Relaxed structures from a DFT study of one Ru atom on free-standing monolayer 1H-MoTe2 with one Mo vacancy

They can include metastable forms and reference structures, such as a clean host or a free molecule. Learned potentials proposed many of the starting structures, and made any amorphous part.

A slab (Mo20RuTe42, net moment 2 μB), relaxed in r2SCAN+rVV10:
63
Lattice="15.928 3.0653 0 -10.6187 12.2614 0 0 0 18" pbc="T T F"
Te 3.513 2.059 6.655
Te 7.05 2.053 6.661
Te 10.602 2.052 6.666
Te -1.795 5.133 6.663
Te 1.733 5.119 6.671
Te 5.279 5.116 6.672
Te 8.835 5.123 6.669
Te 12.371 5.127 6.654
Te -3.581 8.209 6.678
Te -0.034 8.178 6.679
Te 3.51 8.199 6.666
Te 7.051 8.198 6.668
Te 10.601 8.194 6.665
Te -5.349 11.262 6.675
Te -1.783 11.26 6.679
Te 1.746 11.259 6.666
Te 5.279 11.256 6.654
Te 8.813 11.275 6.676
Te -0.024 1.945 6.937
Te 3.624 14.376 6.938
Te -9.022 11.341 6.965
Mo -1.884 3.138 8.493
Mo 1.856 3.124 8.504
Mo 5.275 3.061 8.471
Mo 8.814 3.066 8.455
Mo 12.28 3.139 8.493
Mo -0.03 6.128 8.483
Mo 7.056 6.147 8.452
Mo 10.615 6.145 8.466
Mo -3.564 6.165 8.463
Mo 3.505 6.162 8.456
Mo -5.355 9.23 8.487
Mo -1.8 9.213 8.467
Mo 1.732 9.211 8.463
Mo 5.28 9.231 8.47
Mo 8.835 9.212 8.457
Mo 3.527 12.157 8.503
Mo 7.02 12.175 8.507
Mo -3.558 12.277 8.464
Mo -0.004 12.283 8.483
Mo -7.031 12.35 8.507
Te 5.287 5.129 10.242
Te 8.824 5.125 10.242
Te 7.057 8.184 10.246
Te 3.545 2.082 10.332
Te 7.054 2.059 10.261
Te 10.551 2.058 10.29
Te 12.344 5.14 10.313
Te -1.82 5.17 10.298
Te 1.766 5.169 10.293
Te -3.571 8.203 10.266
Te -0.034 8.187 10.263
Te 3.514 8.195 10.255
Te 10.597 8.189 10.254
Te 1.718 11.214 10.3
Te 5.278 11.217 10.332
Te 8.84 11.22 10.292
Te -5.294 11.262 10.297
Te -1.789 11.255 10.263
Te -0.021 2.267 10.385
Te -8.708 11.158 10.402
Te 3.341 14.212 10.383
Ru 15.891 3.089 11.346

A slab (Mo20RuTe42, net moment 2 μB), relaxed in r2SCAN+rVV10:
63
Lattice="15.928 3.0653 0 -10.6187 12.2614 0 0 0 18" pbc="T T F"
Te 3.528 1.996 7.196
Te 7.062 2.009 7.193
Te -1.778 5.131 7.15
Te 1.747 5.053 7.194
Te 5.289 5.066 7.212
Te 8.831 5.067 7.217
Te 12.349 5.1 7.197
Te 0.012 8.147 7.218
Te 3.539 8.143 7.214
Te 7.079 8.135 7.198
Te -3.533 8.157 7.195
Te 10.625 8.153 7.212
Te -8.781 11.165 7.169
Te -5.287 11.205 7.203
Te -1.754 11.215 7.215
Te 1.786 11.238 7.192
Te 5.318 11.209 7.202
Te 8.867 11.193 7.205
Te -0.047 14.26 7.152
Te -0.073 1.93 7.335
Te 3.578 14.375 7.335
Mo 1.785 3.026 9
Mo 5.294 3.009 9
Mo 8.829 2.996 9
Mo 12.213 3.058 9
Mo -1.88 3.18 9
Mo -3.515 6.13 9
Mo -0.011 6.077 9
Mo 3.507 6.084 9
Mo 7.058 6.099 9
Mo 10.6 6.111 9
Mo -5.297 9.165 9
Mo -1.773 9.166 9
Mo 1.779 9.199 9
Mo 5.327 9.165 9
Mo 8.844 9.159 9
Ru -10.368 12.086 9
Mo -7.079 12.202 9
Mo -3.536 12.243 9
Mo 3.555 12.217 9
Mo 7.104 12.238 9
Mo 0.024 12.257 9
Te -0.073 1.93 10.664
Te 3.578 14.375 10.665
Te 3.528 1.997 10.803
Te 7.061 2.01 10.807
Te -1.777 5.131 10.85
Te 1.747 5.053 10.805
Te 5.288 5.066 10.788
Te 8.831 5.067 10.783
Te 12.349 5.1 10.804
Te 0.012 8.147 10.781
Te 3.539 8.142 10.785
Te 7.079 8.135 10.801
Te -3.533 8.157 10.806
Te 10.625 8.153 10.788
Te -8.782 11.165 10.831
Te -5.287 11.205 10.797
Te -1.754 11.215 10.785
Te 1.787 11.238 10.808
Te 5.318 11.209 10.798
Te 8.867 11.193 10.796
Te -0.047 14.259 10.848

A slab (Mo20RuTe42, net moment 2 μB), relaxed in r2SCAN+rVV10:
63
Lattice="15.928 3.0653 0 -10.6187 12.2614 0 0 0 18" pbc="T T F"
Te 1.725 11.215 7.15
Te 0.002 2.132 7.169
Te 3.533 2.06 7.201
Te 7.078 2.051 7.215
Te -1.78 5.138 7.203
Te 1.772 5.141 7.205
Te 5.315 5.121 7.199
Te 8.868 5.104 7.213
Te 12.406 5.115 7.196
Te -7.046 8.149 7.152
Te -3.556 8.192 7.215
Te -0.018 8.182 7.195
Te 3.525 8.184 7.213
Te 7.096 8.172 7.218
Te 10.628 8.168 7.194
Te -5.347 11.247 7.193
Te 5.307 11.202 7.197
Te -1.783 11.255 7.219
Te 0.031 14.305 7.195
Te -8.958 11.231 7.335
Te 3.645 14.29 7.335
Ru -0.005 0.298 9
Mo -1.748 3.088 9
Mo 1.749 3.092 9
Mo 5.298 3.088 9
Mo 8.877 3.052 9
Mo 12.387 3.09 9
Mo -3.554 6.135 9
Mo -0.008 6.15 9
Mo 3.545 6.138 9
Mo 7.089 6.12 9
Mo 10.647 6.137 9
Mo -5.347 9.21 9
Mo -1.773 9.2 9
Mo 1.727 9.211 9
Mo 5.307 9.181 9
Mo 8.89 9.206 9
Mo 3.465 12.1 9
Mo 7.145 12.105 9
Mo -7.08 12.291 9
Mo -3.577 12.261 9
Mo 0.022 12.27 9
Te -8.959 11.231 10.665
Te 3.645 14.29 10.664
Te 0.002 2.132 10.831
Te 3.533 2.06 10.799
Te 7.078 2.051 10.786
Te -1.78 5.138 10.797
Te 1.772 5.141 10.796
Te 5.315 5.121 10.802
Te 8.868 5.104 10.788
Te 12.407 5.114 10.804
Te -7.046 8.149 10.848
Te -3.556 8.192 10.786
Te -0.018 8.182 10.806
Te 3.525 8.184 10.788
Te 7.096 8.172 10.783
Te 10.628 8.167 10.807
Te -5.347 11.248 10.808
Te 5.307 11.202 10.803
Te -1.783 11.256 10.781
Te 0.031 14.305 10.805
Te 1.725 11.215 10.85

A slab (Mo20RuTe42), relaxed in r2SCAN+rVV10:
63
Lattice="15.928 3.0653 0 -10.6187 12.2614 0 0 0 18" pbc="T T F"
Te -5.263 11.217 7.15
Te 7.08 2.031 7.212
Te 3.575 2.065 7.197
Te -1.756 5.077 7.193
Te 5.305 5.129 7.217
Te 8.837 5.112 7.199
Te 12.38 5.1 7.202
Te 1.777 5.155 7.152
Te -7.093 8.206 7.195
Te -3.545 8.16 7.219
Te -0.005 8.156 7.214
Te 3.543 8.19 7.193
Te 7.076 8.197 7.212
Te 10.614 8.174 7.215
Te -1.765 11.225 7.195
Te 1.752 11.221 7.203
Te 5.298 11.257 7.196
Te -0.027 14.295 7.204
Te 3.464 14.267 7.169
Te 0.065 1.958 7.334
Te -8.888 11.344 7.335
Mo 12.377 3.039 9
Mo -1.793 3.054 9
Mo 5.324 3.075 9
Mo 8.842 3.071 9
Mo 1.873 3.204 9
Mo -3.518 6.103 9
Mo 0.008 6.096 9
Mo 7.085 6.148 9
Mo 10.606 6.115 9
Mo 3.513 6.166 9
Mo -5.326 9.215 9
Mo -1.769 9.196 9
Mo 1.775 9.186 9
Mo 5.292 9.222 9
Mo 8.848 9.232 9
Mo -3.529 12.223 9
Mo -0.01 12.249 9
Mo -6.901 12.281 9
Mo 3.512 12.274 9
Mo 7.06 12.252 9
Ru 5.054 15.18 9
Te 0.065 1.958 10.666
Te -8.888 11.344 10.665
Te 7.08 2.031 10.788
Te 3.575 2.065 10.803
Te -1.756 5.077 10.807
Te 5.305 5.129 10.783
Te 8.837 5.112 10.801
Te 12.38 5.1 10.799
Te 1.777 5.155 10.848
Te -7.093 8.206 10.805
Te -3.545 8.159 10.781
Te -0.005 8.156 10.786
Te 3.543 8.19 10.807
Te 7.076 8.197 10.788
Te 10.614 8.174 10.785
Te -1.765 11.225 10.805
Te 1.752 11.221 10.797
Te 5.298 11.257 10.804
Te -0.027 14.295 10.796
Te 3.464 14.267 10.831
Te -5.263 11.217 10.85

A slab (Mo20RuTe42, net moment 2 μB), relaxed in r2SCAN+rVV10:
63
Lattice="15.928 3.0653 0 -10.6187 12.2614 0 0 0 18" pbc="T T F"
Te 7.056 2.049 6.667
Te 3.524 2.051 6.655
Te 10.612 2.05 6.67
Te -1.786 5.107 6.676
Te 1.74 5.102 6.679
Te 5.287 5.116 6.669
Te 8.841 5.123 6.673
Te 12.371 5.123 6.656
Te -7.092 8.197 6.666
Te -3.566 8.195 6.681
Te -0.026 8.163 6.679
Te 3.515 8.191 6.665
Te 7.058 8.198 6.671
Te 10.609 8.187 6.663
Te 1.746 11.249 6.664
Te -5.329 11.251 6.667
Te -1.772 11.251 6.679
Te 5.288 11.258 6.655
Te -8.963 11.315 6.937
Te 3.625 14.381 6.939
Te -0.021 1.886 6.965
Mo -1.889 3.107 8.509
Mo 1.855 3.098 8.507
Mo 5.277 3.066 8.47
Mo 8.823 3.064 8.457
Mo 12.278 3.155 8.504
Mo -3.56 6.149 8.466
Mo -0.024 6.117 8.488
Mo 7.06 6.145 8.453
Mo 10.623 6.146 8.472
Mo 3.517 6.154 8.458
Mo -5.342 9.223 8.484
Mo -1.785 9.204 8.468
Mo 1.736 9.2 8.464
Mo 5.282 9.228 8.467
Mo 8.85 9.209 8.457
Mo 3.517 12.171 8.493
Mo 7.057 12.171 8.494
Mo -6.998 12.344 8.503
Mo -3.55 12.263 8.464
Mo 0.001 12.28 8.484
Te 5.295 5.127 10.247
Te 8.826 5.123 10.244
Te 7.061 8.187 10.243
Te 3.558 2.069 10.332
Te 7.058 2.054 10.255
Te 10.552 2.054 10.293
Te 12.336 5.138 10.334
Te -1.813 5.155 10.3
Te 1.775 5.152 10.292
Te -3.559 8.193 10.264
Te -0.025 8.176 10.267
Te 3.521 8.19 10.256
Te 10.601 8.187 10.263
Te -1.779 11.247 10.264
Te 1.726 11.21 10.297
Te 5.289 11.229 10.312
Te 8.855 11.215 10.293
Te -5.277 11.25 10.301
Te -0.019 2.249 10.404
Te -8.685 11.156 10.383
Te 3.34 14.219 10.385
Ru 15.91 3.064 11.345

A slab (Mo20Te42, net moment 2 μB), relaxed in r2SCAN+rVV10:
62
Lattice="15.928 3.0653 0 -10.6187 12.2614 0 0 0 18" pbc="T T F"
Te -1.772 5.136 7.13
Te -0.063 14.251 7.131
Te 3.515 1.995 7.203
Te 7.05 2.012 7.213
Te 1.739 5.09 7.17
Te 5.277 5.084 7.207
Te 8.824 5.07 7.206
Te 12.371 5.082 7.234
Te -3.535 8.146 7.215
Te 10.627 8.139 7.198
Te 0.008 8.15 7.215
Te 3.532 8.158 7.207
Te 7.079 8.15 7.217
Te -5.263 11.186 7.16
Te -1.757 11.214 7.209
Te 1.75 11.23 7.168
Te 5.315 11.229 7.204
Te 8.896 11.182 7.161
Te -8.789 11.172 7.312
Te -0.069 1.913 7.407
Te 3.581 14.377 7.399
Mo 5.273 3.039 9
Mo 8.843 3.011 9
Mo 12.185 2.993 9
Mo 1.797 3.11 9
Mo -1.839 3.223 9
Mo -3.519 6.091 9
Mo -0.021 6.076 9
Mo 3.494 6.107 9
Mo 7.057 6.093 9
Mo 10.581 6.11 9
Mo -5.323 9.177 9
Mo -1.763 9.173 9
Mo 1.77 9.202 9
Mo 5.3 9.182 9
Mo 8.882 9.176 9
Mo 7.165 12.115 9
Mo -6.939 12.211 9
Mo -3.54 12.213 9
Mo 3.49 12.169 9
Mo 0.014 12.266 9
Te -0.069 1.913 10.593
Te 3.582 14.377 10.601
Te -8.789 11.172 10.688
Te 3.515 1.996 10.797
Te 7.05 2.012 10.787
Te 1.739 5.09 10.83
Te 5.277 5.084 10.792
Te 8.823 5.07 10.794
Te 12.371 5.082 10.767
Te -3.535 8.146 10.785
Te 10.627 8.139 10.802
Te 0.008 8.15 10.785
Te 3.532 8.158 10.793
Te 7.079 8.15 10.782
Te -5.264 11.186 10.841
Te -1.757 11.214 10.792
Te 1.751 11.23 10.832
Te 5.315 11.229 10.796
Te 8.896 11.182 10.839
Te -1.771 5.136 10.87
Te -0.063 14.251 10.869
